Relaxed structures from a DFT study of gaseous PH2(OH); name: hydroxyphosphine

They can include metastable forms and fragments. An ion may have rearranged or come apart. Learned potentials proposed many of the starting structures.

The neutral form of PH2(OH) (3 H, 1 O and 1 P atoms, singlet), relaxed in ωB97X-D3(BJ):
5
pbc="F F F"
P 0.14 -0.11 -0.649
H 0.792 -1.296 -0.22
H 1.303 0.678 -0.445
O -0.66 0.257 0.756
H -1.575 0.471 0.558

The cation of PH2(OH) (3 H, 1 O and 1 P atoms, charge +1, doublet), relaxed in ωB97X-D3(BJ):
5
pbc="F F F"
P 0.307 -0.02 -0.517
H 0.563 -1.388 -0.291
H 1.459 0.756 -0.321
O -0.747 0.558 0.476
H -1.582 0.094 0.653
